Relaxed surfaces of BiLi7Ba (P3m1)

Miller indices refer to the conventional cell with roughly a = 4.8 Å, c = 11.4 Å. A slab's termination, or an adsorbate's site, needn't be the most stable one. Unless it was free, the lattice is the bulk crystal's, which may come from another functional.

A (0001) slab (1 Ba, 1 Bi and 7 Li atoms), relaxed in PBEsol with the first 4 atoms held:
9
Lattice="4.6981 0 0 -2.349 4.0686 0 0 0 25.0343" pbc="T T F"
Li 2.349 1.356 10.821
Bi 0 0 11.759
Li 0 2.712 12.787
Li 2.349 1.356 13.636
Li 2.349 1.356 7.651
Li 0 0 8.94
Li 0 2.712 9.869
Li 0 0 14.604
Ba 0 2.712 17.044

A (0001) slab (1 Ba, 1 Bi and 7 Li atoms), relaxed in PBEsol with the first 4 atoms held:
9
Lattice="4.6981 0 0 -2.349 4.0686 0 0 0 24.9468" pbc="T T F"
Li 0 0 11.287
Li 0 2.712 12.31
Li 2.349 1.356 13.275
Bi 0 0 14.213
Ba 0 2.712 8.06
Li 2.349 1.356 10.352
Li 0 2.712 15.242
Li 2.349 1.356 15.939
Li 0 0 17.242

A (10-12) slab (4 Ba, 4 Bi and 28 Li atoms), relaxed in PBEsol with the first 18 atoms held:
36
Lattice="4.6981 0 0 0 14.2419 0 0 0 27.5581" pbc="T T F"
Li 2.349 11.877 11.239
Li 0 4.844 11.301
Li 2.349 7.225 11.305
Bi 0 9.561 11.279
Ba 0 1.281 12.125
Li 2.349 4.835 12.947
Li 0 11.887 12.899
Li 0 7.242 12.97
Li 2.349 9.63 12.98
Li 2.349 2.52 14.64
Li 0 4.9 14.645
Bi 2.349 7.236 14.618
Li 0 9.552 14.578
Ba 2.349 13.198 15.464
Li 2.349 9.562 16.238
Li 0 2.51 16.286
Li 2.349 4.917 16.309
Li 0 7.305 16.319
Li 0 13.13 7.192
Li 2.349 7.723 7.44
Li 0 10.018 7.841
Bi 2.349 11.77 7.944
Ba 2.349 3.939 8.866
Li 2.349 14.23 9.272
Li 0 7.253 9.455
Li 2.349 9.561 9.656
Li 0 12.032 9.722
Li 2.349 2.393 17.815
Li 0 0.213 17.944
Li 2.349 7.228 17.911
Bi 0 4.878 17.983
Ba 0 10.852 18.692
Li 2.349 0.052 19.642
Li 2.349 4.779 19.556
Li 0 2.525 19.673
Li 0 7.165 19.657

A (10-13) slab (8 Ba, 8 Bi and 56 Li atoms), relaxed in PBEsol with the first 24 atoms held:
72
Lattice="9.3961 0 0 2.349 16.8998 0 0 0 27.0559" pbc="T T F"
Bi 2.349 10.996 11.847
Bi 7.047 10.996 11.847
Li 4.698 13.274 12.266
Li 9.396 13.274 12.266
Li 4.698 6.034 12.548
Li 9.396 6.034 12.548
Li 2.349 8.388 13.046
Li 7.047 8.388 13.046
Li 4.698 10.728 13.528
Li 9.396 10.728 13.528
Li 4.698 3.43 13.75
Li 9.396 3.43 13.75
Li 2.349 12.956 13.894
Li 7.047 12.956 13.894
Ba 2.349 16.673 13.854
Ba 7.047 16.673 13.854
Li 2.349 5.762 14.225
Li 7.047 5.762 14.225
Bi 4.698 8.057 14.661
Bi 9.396 8.057 14.661
Li 2.349 10.336 15.08
Li 7.047 10.336 15.08
Li 2.349 3.095 15.362
Li 7.047 3.095 15.362
Li 4.686 10.133 7.671
Li 9.404 10.33 7.711
Li 2.212 14.833 8.079
Li 7.177 14.835 8.079
Li 4.693 16.529 8.309
Ba 9.402 6.364 8.396
Ba 4.691 6.253 8.456
Li 2.387 11.843 8.695
Li 7.005 11.841 8.679
Bi 9.394 13.352 8.722
Bi 4.696 13.581 8.704
Li 7.023 9.037 9.647
Li 2.372 9.036 9.658
Li 4.684 0.319 10.13
Li 9.415 0.291 10.166
Li 4.699 11.242 10.295
Li 9.395 11.16 10.353
Li 9.388 15.622 10.406
Li 7.041 13.739 10.643
Li 2.356 13.751 10.648
Li 4.714 15.666 10.847
Li 2.332 6.343 11.036
Li 7.064 6.362 11.026
Ba 2.342 2.882 11.147
Ba 7.056 2.927 11.135
Li 9.397 8.641 11.447
Li 4.697 8.682 11.486
Li 9.396 5.379 15.792
Li 4.699 5.56 15.943
Li 2.425 7.687 16.399
Li 6.971 7.685 16.401
Li 7.208 0.519 16.545
Li 2.185 0.528 16.558
Ba 4.693 13.722 16.555
Ba 9.4 13.721 16.595
Li 9.396 2.705 16.843
Li 9.398 9.975 16.783
Li 4.695 9.891 16.851
Li 4.699 2.947 16.96
Bi 2.274 5.026 17.551
Bi 7.125 5.021 17.555
Li 9.397 6.987 17.911
Li 7.045 16.897 17.864
Li 9.397 0.167 18.429
Li 2.392 2.416 18.698
Li 7.009 2.407 18.691
Li 4.699 5.622 18.785
Li 9.398 4.26 19.061
